Relaxed structures from a DFT study of gaseous Cu(OH); name: hydroxocopper

They can include metastable forms and fragments. An ion may have rearranged or come apart. Learned potentials proposed many of the starting structures.

The neutral form of Cu(OH) (1 Cu, 1 H and 1 O atoms, singlet), relaxed in ωB97X-D3(BJ):
3
pbc="F F F"
Cu 0.451 -0.816 0.964
O -0.504 0.093 -0.249
H 0.053 0.722 -0.715

The cation of Cu(OH) (1 Cu, 1 H and 1 O atoms, charge +1, doublet), relaxed in ωB97X-D3(BJ):
3
pbc="F F F"
Cu 0.442 -0.896 1.022
O -0.425 0.106 -0.227
H -0.018 0.79 -0.795

The anion of Cu(OH) (1 Cu, 1 H and 1 O atoms, charge -1, doublet), relaxed in ωB97X-D3(BJ):
3
pbc="F F F"
Cu 0.501 -0.826 0.993
O -0.539 0.105 -0.265
H 0.038 0.721 -0.728
